Relaxed structures: I4/mmm TiAl3(001) on I-42d SiO2(001)

8 cells of TiAl3(001) on 5 of SiO2(001), with [1-10] along [120]; the film is strained by +1.2% and +1.2% in the plane and −0.5% along its normal. The learned potential PET-MAD placed the film on the substrate, for up to three pairs of terminations. DFT then relaxed up to 6 Å on each side of the interface, with the rest of the substrate held and the rest of the film rigid, and the same atoms of each slab alone.

The interface (72 Al, 100 O, 50 Si and 24 Ti atoms), relaxed in r2SCAN+rVV10:
246
Lattice="4.8856 9.7713 0 -9.7713 4.8856 0 0 0 43.2" pbc="T T F"
O -2.706 3.161 6.827
O -7.592 8.046 6.827
O -2.706 8.046 6.827
O 2.179 8.046 6.827
O -2.706 12.932 6.827
Si -7.086 4.274 7.714
Si -2.2 4.274 7.714
Si -7.086 9.159 7.714
Si -2.2 9.159 7.714
Si 2.685 9.16 7.714
O -5.567 4.529 8.129
O -0.682 4.529 8.129
O -5.567 9.415 8.129
O -0.682 9.415 8.129
O 4.204 9.415 8.129
O -7.985 5.303 8.573
O -3.099 5.303 8.573
O 1.787 5.303 8.573
O -3.099 10.188 8.573
O 1.787 10.188 8.573
Si -9.439 5.085 9.252
Si -4.553 5.085 9.252
Si 0.332 5.085 9.252
Si -4.553 9.971 9.252
Si 0.332 9.971 9.252
O -0.257 1.563 9.868
O -5.143 6.449 9.868
O -0.258 6.449 9.868
O -5.143 11.335 9.868
O -0.258 11.335 9.868
O -4.333 3.999 10.428
O 0.553 3.999 10.428
O -4.333 8.884 10.428
O 0.553 8.884 10.428
O -4.333 13.77 10.428
Si -4.828 2.606 11.061
Si 0.057 2.606 11.061
Si -4.828 7.492 11.061
Si 0.057 7.492 11.061
Si -4.828 12.377 11.061
O -1.257 2.931 11.928
O -6.142 7.817 11.928
O -1.257 7.817 11.928
O 3.629 7.817 11.928
O -1.257 12.702 11.928
O -3.687 1.95 11.992
O -8.572 6.836 11.992
O -3.687 6.836 11.992
O 1.199 6.835 11.992
O -3.687 11.721 11.992
Si -2.443 2.443 12.894
Si -7.329 7.329 12.894
Si -2.443 7.329 12.894
Si 2.443 7.329 12.894
Si -2.443 12.214 12.894
O -1.916 1.221 13.807
O -2.97 3.664 13.807
O -6.801 6.107 13.807
O -1.916 6.107 13.807
O 2.97 6.107 13.807
O -7.856 8.55 13.807
O -2.97 8.55 13.807
O 1.916 8.55 13.807
O -1.916 10.993 13.807
O -2.97 13.436 13.807
Si -7.329 4.886 14.719
Si -2.443 4.886 14.719
Si 2.443 4.886 14.719
Si -2.443 9.771 14.719
Si 2.443 9.771 14.719
O -6.107 4.359 15.631
O -1.221 4.359 15.631
O -8.55 5.413 15.631
O -3.664 5.413 15.631
O 1.221 5.413 15.631
O -6.107 9.244 15.631
O -1.221 9.244 15.631
O 3.664 9.244 15.631
O -3.664 10.299 15.631
O 1.221 10.299 15.631
Si 0 0 16.543
Si -4.886 4.886 16.543
Si 0 4.886 16.543
Si -4.886 9.771 16.543
Si 0 9.771 16.543
O -0.527 1.221 17.456
O -4.359 3.664 17.456
O 0.527 3.664 17.456
O -5.413 6.107 17.456
O -0.527 6.107 17.456
O -4.359 8.55 17.456
O 0.527 8.55 17.456
O -5.413 10.993 17.456
O -0.527 10.993 17.456
O -4.359 13.435 17.456
Si -4.886 2.443 18.368
Si 0 2.443 18.368
Si -4.886 7.329 18.368
Si 0 7.329 18.368
Si -4.886 12.214 18.368
O -3.654 6.754 19.244
O 3.648 7.967 19.173
O -1.264 12.745 19.229
O -1.224 3.037 19.257
O -8.561 6.765 19.286
O 1.237 6.841 19.279
O -6.095 7.782 19.328
O -1.207 7.762 19.335
O -3.703 11.689 19.327
O -3.69 2.031 19.357
Si 2.507 7.355 20.123
Si -2.419 2.53 20.221
Si -7.357 7.304 20.217
Si -2.485 7.306 20.203
Si -2.448 12.221 20.185
O -6.6 10.953 20.833
O -3.002 8.63 20.947
O -1.873 1.235 20.986
O -7.893 8.604 20.999
O -1.888 11.033 21.114
O -2.938 13.457 21.112
O 2.076 8.497 21.171
O -2.849 3.681 21.287
O -6.894 6.149 21.26
O -2.132 6.201 21.322
Si -7.24 9.838 21.806
Si -2.35 9.722 21.933
Si 2.587 9.806 21.962
Si -7.088 4.764 22.056
Si -2.355 4.899 22.238
O -5.668 4.162 22.574
O 1.363 5.703 22.637
O -1.034 9.134 22.676
O -6.038 9.254 22.707
O 3.992 9.488 22.713
O -3.554 10.104 22.935
O 1.37 10.285 22.908
O -0.976 4.513 22.959
O -8.028 4.989 23.393
O -3.454 5.189 23.462
Si 0.398 4.968 23.75
Si -4.857 9.573 23.758
Si 0.078 9.68 23.773
Si -4.668 14.334 23.879
O 1.159 3.506 24
Si -4.82 4.307 23.98
O -4.591 12.746 24.342
O 0.837 8.334 24.495
O -4.032 2.917 24.628
O -4.536 8.078 24.555
Al -3.381 12.001 25.535
Ti -3.278 6.194 25.713
Ti 0.538 6.873 25.68
Ti -2.342 2.316 25.828
Ti 1.485 3.486 25.781
Ti -6.853 4.824 25.788
Al -5.76 7.267 25.772
Ti -0.79 11.159 25.8
Al -6.729 10.685 25.926
Al 0.223 1.087 26.04
Ti 4.003 8.443 25.951
Al 1.462 9.521 26.003
Al -0.98 4.704 26.141
Al -1.792 8.546 26.07
Ti -4.323 9.516 26.104
Al -4.511 3.696 26.356
Al 1.011 5.311 28.026
Al -7.595 6.57 28.016
Al -1.405 6.603 28.023
Al 2.225 7.753 27.991
Al -6.275 8.979 28.041
Al 3.391 10.269 28.042
Al -5.064 11.495 28
Al -3.883 13.907 27.973
Al -0.294 2.901 28.076
Al -2.697 4.199 28.123
Al -5.151 5.512 28.075
Al -3.823 7.816 28.066
Al -0.179 9.068 28.091
Al -2.593 10.331 28.057
Al 0.973 11.518 28.073
Al -1.48 12.753 28.059
Ti 0.366 1.11 30.131
Al 1.603 3.543 30.133
Ti -4.507 3.587 30.146
Al -6.962 4.789 30.142
Ti -0.833 4.769 30.134
Ti 2.831 5.976 30.124
Ti -5.726 7.224 30.147
Al 0.409 7.199 30.139
Ti -2.009 8.44 30.136
Al 4.049 8.424 30.116
Ti 1.61 9.648 30.118
Al -4.471 9.66 30.12
Ti -3.278 12.113 30.131
Al -2.071 2.329 30.175
Al -3.267 6.025 30.162
Al -0.831 10.906 30.157
Al -0.224 2.944 32.252
Al -2.664 4.164 32.251
Al -5.11 5.387 32.252
Al 1.001 5.385 32.251
Al -7.549 6.607 32.251
Al -1.445 6.608 32.252
Al -3.885 7.828 32.251
Al 2.219 7.829 32.252
Al -0.221 9.049 32.251
Al -6.331 9.051 32.252
Al -2.667 10.272 32.252
Al 3.443 10.271 32.251
Al -5.107 11.492 32.251
Al 0.997 11.494 32.252
Al -1.442 12.714 32.251
Al -3.888 13.936 32.252
Al 0.388 1.111 34.323
Al -4.498 3.554 34.323
Al -0.834 4.776 34.323
Al 2.83 5.997 34.323
Al -5.719 7.218 34.323
Al -2.055 8.44 34.323
Al 1.609 9.661 34.323
Al -3.276 12.104 34.323
Ti -2.054 2.331 34.391
Ti 1.611 3.552 34.391
Ti -6.939 4.774 34.391
Ti -3.275 5.995 34.391
Ti 0.389 7.216 34.391
Ti 4.053 8.438 34.391
Ti -4.497 9.659 34.391
Ti -0.832 10.881 34.391
Al -0.224 2.945 36.407
Al -2.666 4.166 36.407
Al -5.11 5.388 36.407
Al 0.999 5.387 36.407
Al -7.551 6.609 36.407
Al -1.446 6.609 36.407
Al -3.887 7.83 36.407
Al 2.218 7.831 36.407
Al -6.332 9.052 36.407
Al -0.223 9.052 36.407
Al -2.667 10.274 36.407
Al 3.441 10.273 36.407
Al -5.109 11.494 36.407
Al 0.997 11.495 36.407
Al -1.444 12.716 36.407
Al -3.889 13.938 36.407

The strained slab of I4/mmm TiAl3(001) alone (72 Al and 24 Ti atoms), relaxed in r2SCAN+rVV10:
96
Lattice="4.8856 9.7713 0 -9.7713 4.8856 0 0 0 24" pbc="T T F"
Al 0.441 1.16 6.733
Al -4.446 3.603 6.735
Al -0.781 4.825 6.735
Al 2.882 6.046 6.735
Al -5.669 7.265 6.732
Al -2.003 8.488 6.733
Al 1.659 9.712 6.732
Al -3.228 12.151 6.736
Ti -2.001 2.384 6.797
Ti 1.66 3.604 6.797
Ti -6.889 4.82 6.797
Ti -3.224 6.045 6.796
Ti 0.44 7.267 6.797
Ti 4.103 8.489 6.797
Ti -4.447 9.709 6.797
Ti -0.785 10.933 6.797
Al -0.171 2.992 8.884
Al -2.614 4.214 8.884
Al -5.057 5.435 8.883
Al 1.05 5.436 8.884
Al -7.5 6.656 8.883
Al -1.393 6.657 8.883
Al -3.836 7.878 8.883
Al 2.271 7.879 8.883
Al -6.279 9.099 8.883
Al -0.172 9.1 8.883
Al -2.615 10.32 8.884
Al 3.493 10.321 8.883
Al -5.058 11.542 8.884
Al 1.05 11.543 8.883
Al -1.393 12.764 8.884
Al -3.836 13.985 8.884
Ti 0.439 1.16 11.034
Al -2.003 2.382 10.973
Ti -4.446 3.603 11.034
Al 1.661 3.603 10.973
Al -6.889 4.824 10.973
Ti -0.782 4.825 11.034
Al -3.225 6.046 10.973
Ti 2.882 6.046 11.034
Ti -5.668 7.267 11.034
Al 0.439 7.268 10.973
Ti -2.004 8.489 11.034
Al 4.103 8.489 10.973
Al -4.447 9.71 10.973
Ti 1.661 9.71 11.034
Al -0.782 10.932 10.973
Ti -3.225 12.153 11.034
Al -0.173 2.993 13.131
Al -2.613 4.213 13.131
Al -5.059 5.436 13.131
Al 1.051 5.435 13.131
Al -7.498 6.656 13.131
Al -1.394 6.657 13.131
Al -3.834 7.878 13.131
Al 2.27 7.879 13.131
Al -6.28 9.1 13.131
Al -0.17 9.099 13.131
Al -2.616 10.322 13.131
Al 3.494 10.32 13.131
Al -5.056 11.542 13.131
Al 1.048 11.543 13.131
Al -1.391 12.763 13.131
Al -3.837 13.986 13.131
Al 0.439 1.161 15.203
Al -4.447 3.604 15.203
Al -0.783 4.825 15.203
Al 2.881 6.046 15.203
Al -5.668 7.268 15.203
Al -2.004 8.489 15.203
Al 1.66 9.711 15.203
Al -3.226 12.153 15.203
Ti -2.003 2.38 15.271
Ti 1.661 3.602 15.271
Ti -6.888 4.823 15.271
Ti -3.224 6.044 15.271
Ti 0.44 7.266 15.271
Ti 4.104 8.487 15.271
Ti -4.446 9.709 15.271
Ti -0.781 10.93 15.271
Al -0.174 2.995 17.287
Al -2.615 4.215 17.287
Al -5.059 5.438 17.287
Al 1.049 5.437 17.287
Al -7.5 6.658 17.287
Al -1.395 6.659 17.287
Al -3.836 7.88 17.287
Al 2.269 7.88 17.287
Al -6.281 9.102 17.287
Al -0.172 9.101 17.287
Al -2.616 10.323 17.287
Al 3.492 10.322 17.287
Al -5.058 11.544 17.287
Al 1.048 11.544 17.287
Al -1.393 12.765 17.287
Al -3.838 13.987 17.287

The interface (72 Al, 100 O, 50 Si and 24 Ti atoms), relaxed in r2SCAN+rVV10:
246
Lattice="4.8856 9.7713 0 -9.7713 4.8856 0 0 0 43.2" pbc="T T F"
O -2.706 3.161 6.699
O -7.592 8.046 6.699
O -2.706 8.046 6.699
O 2.179 8.046 6.699
O -2.706 12.932 6.699
Si -7.086 4.274 7.586
Si -2.2 4.274 7.586
Si -7.086 9.159 7.586
Si -2.2 9.159 7.586
Si 2.685 9.16 7.586
O -5.567 4.529 8.001
O -0.682 4.529 8.001
O -5.567 9.415 8.001
O -0.682 9.415 8.001
O 4.204 9.415 8.001
O -7.985 5.303 8.445
O -3.099 5.303 8.445
O 1.787 5.303 8.445
O -3.099 10.188 8.445
O 1.787 10.188 8.445
Si -9.439 5.085 9.124
Si -4.553 5.085 9.124
Si 0.332 5.085 9.124
Si -4.553 9.971 9.124
Si 0.332 9.971 9.124
O -0.257 1.563 9.74
O -5.143 6.449 9.74
O -0.258 6.449 9.74
O -5.143 11.335 9.74
O -0.258 11.335 9.74
O -4.333 3.999 10.3
O 0.553 3.999 10.3
O -4.333 8.884 10.3
O 0.553 8.884 10.3
O -4.333 13.77 10.3
Si -4.828 2.606 10.933
Si 0.057 2.606 10.933
Si -4.828 7.492 10.933
Si 0.057 7.492 10.933
Si -4.828 12.377 10.933
O -1.257 2.931 11.8
O -6.142 7.817 11.8
O -1.257 7.817 11.8
O 3.629 7.817 11.8
O -1.257 12.702 11.8
O -3.687 1.95 11.864
O -8.572 6.836 11.864
O -3.687 6.836 11.864
O 1.199 6.835 11.864
O -3.687 11.721 11.864
Si -2.443 2.443 12.767
Si -7.329 7.329 12.767
Si -2.443 7.329 12.767
Si 2.443 7.329 12.767
Si -2.443 12.214 12.767
O -1.916 1.221 13.679
O -2.97 3.664 13.679
O -6.801 6.107 13.679
O -1.916 6.107 13.679
O 2.97 6.107 13.679
O -7.856 8.55 13.679
O -2.97 8.55 13.679
O 1.916 8.55 13.679
O -1.916 10.993 13.679
O -2.97 13.436 13.679
Si -7.329 4.886 14.591
Si -2.443 4.886 14.591
Si 2.443 4.886 14.591
Si -2.443 9.771 14.591
Si 2.443 9.771 14.591
O -6.107 4.359 15.503
O -1.221 4.359 15.503
O -8.55 5.413 15.503
O -3.664 5.413 15.503
O 1.221 5.413 15.503
O -6.107 9.244 15.503
O -1.221 9.244 15.503
O 3.664 9.244 15.503
O -3.664 10.299 15.503
O 1.221 10.299 15.503
Si 0 0 16.416
Si -4.886 4.886 16.416
Si 0 4.886 16.416
Si -4.886 9.771 16.416
Si 0 9.771 16.416
O -0.527 1.221 17.328
O -4.359 3.664 17.328
O 0.527 3.664 17.328
O -5.413 6.107 17.328
O -0.527 6.107 17.328
O -4.359 8.55 17.328
O 0.527 8.55 17.328
O -5.413 10.993 17.328
O -0.527 10.993 17.328
O -4.359 13.435 17.328
Si -4.886 2.443 18.24
Si 0 2.443 18.24
Si -4.886 7.329 18.24
Si 0 7.329 18.24
Si -4.886 12.214 18.24
O -3.624 1.857 19.054
O -1.233 3.038 19.09
O -3.672 6.766 19.141
O -1.257 7.877 19.08
O -3.649 11.686 19.129
O -8.561 6.82 19.181
O 1.197 6.897 19.233
O 3.679 7.818 19.203
O -6.109 7.865 19.153
O -1.177 12.635 19.251
Si -2.457 2.473 19.968
Si -2.408 7.259 20.013
Si -7.333 7.364 20.087
Si -2.465 12.167 20.108
Si 2.435 7.397 20.152
O -3.099 3.691 20.814
O -1.799 6.005 20.833
O -1.867 1.315 20.905
O -6.774 6.147 20.995
O -2.893 8.414 21.005
O -7.879 8.586 20.99
O -2.922 13.46 20.951
O 2.853 6.166 21.108
O 2.018 8.654 21.081
O -2.148 10.961 21.126
Si -2.42 4.823 21.739
Si -7.19 4.858 21.87
Si 2.428 9.98 21.917
Si 2.288 4.926 21.977
Si -2.491 9.628 21.971
O -1.258 4.1 22.608
O -5.895 4.31 22.687
O -3.554 5.48 22.697
O 1.123 10.604 22.656
O 0.992 5.398 22.841
O -1.161 9.293 22.831
O -8.359 5.287 22.888
O -3.756 9.791 22.945
O -6.315 9.302 22.951
O 3.632 9.675 22.95
Si -0.229 4.726 23.723
Si -4.673 4.796 23.666
Si -0.076 10.163 23.697
Si 0.09 0.274 23.813
Si -4.993 9.339 23.9
O -3.93 3.51 24.479
O 0.558 3.485 24.55
O -4.962 7.729 24.494
O 0.743 9.025 24.648
O -4.695 13.522 24.73
Al 0.036 1.962 25.596
Al -2.612 3.147 25.777
Al -1.291 5.686 25.776
Al -3.698 6.912 25.765
Al -1.153 11.426 25.758
Al -3.581 12.694 25.95
Al 1.372 4.308 26.004
Al -4.886 4.394 26.016
Al -0.048 7.999 25.969
Al 1.281 10.25 26.022
Al -7.295 5.511 26.077
Al 2.474 6.661 26.122
Al -6.045 7.995 26.053
Al 3.761 8.963 26.062
Al -2.439 9.17 26.146
Al -4.872 10.39 26.077
Ti -1.774 1.263 27.718
Ti -6.679 3.636 27.838
Al -4.243 2.447 27.941
Al -0.579 3.694 27.891
Ti -3.014 4.915 27.862
Ti 0.595 6.125 27.9
Ti -7.941 7.301 27.874
Al -9.146 4.843 28.013
Al -5.453 6.127 28.04
Ti -4.246 8.545 28.034
Ti -0.581 9.764 28.014
Ti -5.44 12.159 28.021
Al -1.824 7.342 28.07
Al 1.853 8.537 28.078
Al -6.694 9.759 28.116
Al -3.006 10.968 28.102
Al 0.011 1.826 30.033
Al -2.412 3.057 30.038
Al -4.852 4.26 30.052
Al 1.225 4.255 30.067
Al -7.303 5.49 30.07
Al -1.202 5.471 30.052
Al -3.643 6.695 30.08
Al 2.456 6.705 30.106
Al -6.09 7.911 30.094
Al 0.025 7.935 30.078
Al -2.411 9.145 30.111
Al 3.701 9.146 30.086
Al -4.859 10.367 30.103
Al 1.268 10.4 30.064
Al -1.169 11.6 30.075
Al -3.62 12.839 30.087
Al -1.806 1.212 32.233
Ti -4.247 2.433 32.169
Al -6.692 3.655 32.233
Ti -0.583 3.654 32.169
Ti -9.132 4.876 32.169
Al -3.028 4.877 32.233
Ti -5.468 6.097 32.169
Al 0.637 6.098 32.233
Al -7.913 7.319 32.233
Ti -1.804 7.319 32.169
Al -4.249 8.541 32.233
Ti 1.86 8.54 32.169
Ti -6.69 9.761 32.169
Al -0.585 9.762 32.233
Ti -3.025 10.983 32.169
Al -5.471 12.205 32.233
Al 0.025 1.823 34.365
Al -2.417 3.046 34.365
Al -4.861 4.266 34.365
Al 1.247 4.267 34.365
Al -7.303 5.489 34.365
Al -1.197 5.488 34.365
Al -3.639 6.71 34.365
Al 2.468 6.709 34.365
Al -6.082 7.93 34.365
Al 0.025 7.932 34.365
Al -2.418 9.152 34.365
Al 3.69 9.153 34.365
Al -4.86 10.375 34.365
Al 1.246 10.373 34.365
Al -1.196 11.596 34.365
Al -3.64 12.816 34.365
Ti -1.808 1.211 36.397
Ti -6.694 3.654 36.397
Ti -3.029 4.875 36.397
Ti 0.635 6.097 36.397
Ti -7.915 7.318 36.397
Ti -4.251 8.54 36.397
Ti -0.587 9.761 36.397
Ti -5.472 12.204 36.397
Al -4.25 2.434 36.508
Al -0.585 3.655 36.508
Al -9.135 4.877 36.508
Al -5.471 6.098 36.508
Al -1.807 7.319 36.508
Al 1.857 8.541 36.508
Al -6.692 9.762 36.508
Al -3.028 10.984 36.508

The strained slab of I4/mmm TiAl3(001) alone (72 Al and 24 Ti atoms), relaxed in r2SCAN+rVV10:
96
Lattice="4.8856 9.7713 0 -9.7713 4.8856 0 0 0 24" pbc="T T F"
Al 0.031 1.809 6.729
Al -2.412 3.029 6.729
Al -4.855 4.251 6.729
Al 1.253 4.251 6.729
Al -7.298 5.472 6.729
Al -1.19 5.472 6.729
Al -3.632 6.694 6.729
Al 2.474 6.694 6.729
Al -6.076 7.915 6.728
Al 0.031 7.915 6.729
Al -2.412 9.137 6.728
Al 3.696 9.136 6.729
Al -4.855 10.358 6.729
Al 1.253 10.358 6.729
Al -1.19 11.579 6.729
Al -3.633 12.8 6.729
Ti -1.801 1.197 8.699
Ti -6.687 3.64 8.699
Ti -3.023 4.861 8.699
Ti 0.641 6.083 8.699
Ti -7.908 7.304 8.699
Ti -4.244 8.525 8.699
Ti -0.58 9.747 8.699
Ti -5.466 12.19 8.699
Al -4.244 2.419 8.819
Al -0.58 3.64 8.819
Al -9.13 4.861 8.819
Al -5.466 6.083 8.819
Al -1.801 7.304 8.819
Al 1.863 8.525 8.819
Al -6.687 9.747 8.819
Al -3.023 10.968 8.819
Al 0.03 1.807 10.854
Al -2.413 3.028 10.854
Al -4.856 4.25 10.854
Al 1.251 4.25 10.854
Al -7.299 5.471 10.854
Al -1.191 5.471 10.854
Al -3.635 6.693 10.854
Al 2.473 6.693 10.854
Al -6.077 7.914 10.854
Al 0.03 7.914 10.854
Al -2.413 9.136 10.854
Al 3.694 9.135 10.854
Al -4.856 10.357 10.854
Al 1.252 10.357 10.854
Al -1.192 11.578 10.854
Al -3.634 12.8 10.854
Ti -4.245 2.417 12.948
Ti -0.581 3.638 12.948
Ti -9.131 4.859 12.948
Ti -5.467 6.081 12.948
Ti -1.802 7.302 12.948
Ti 1.862 8.524 12.948
Ti -6.688 9.745 12.948
Ti -3.024 10.966 12.948
Al -1.805 1.196 13.013
Al -6.69 3.639 13.013
Al -3.026 4.86 13.013
Al 0.638 6.082 13.013
Al -7.912 7.303 13.013
Al -4.247 8.524 13.013
Al -0.583 9.746 13.013
Al -5.469 12.189 13.013
Al 0.026 1.807 15.145
Al -2.416 3.03 15.145
Al -4.859 4.25 15.145
Al 1.248 4.251 15.145
Al -7.301 5.473 15.145
Al -1.195 5.471 15.145
Al -3.637 6.694 15.145
Al 2.469 6.693 15.145
Al -6.081 7.914 15.145
Al 0.027 7.915 15.145
Al -2.416 9.136 15.145
Al 3.691 9.137 15.145
Al -4.859 10.358 15.145
Al 1.248 10.357 15.145
Al -1.194 11.58 15.145
Al -3.638 12.8 15.145
Ti -1.806 1.195 17.176
Ti -6.692 3.638 17.176
Ti -3.028 4.859 17.176
Ti 0.637 6.081 17.176
Ti -7.913 7.302 17.176
Ti -4.249 8.523 17.176
Ti -0.585 9.745 17.176
Ti -5.471 12.188 17.176
Al -4.248 2.417 17.288
Al -0.584 3.639 17.288
Al -9.134 4.86 17.288
Al -5.469 6.082 17.288
Al -1.805 7.303 17.288
Al 1.859 8.524 17.288
Al -6.691 9.746 17.288
Al -3.026 10.967 17.288
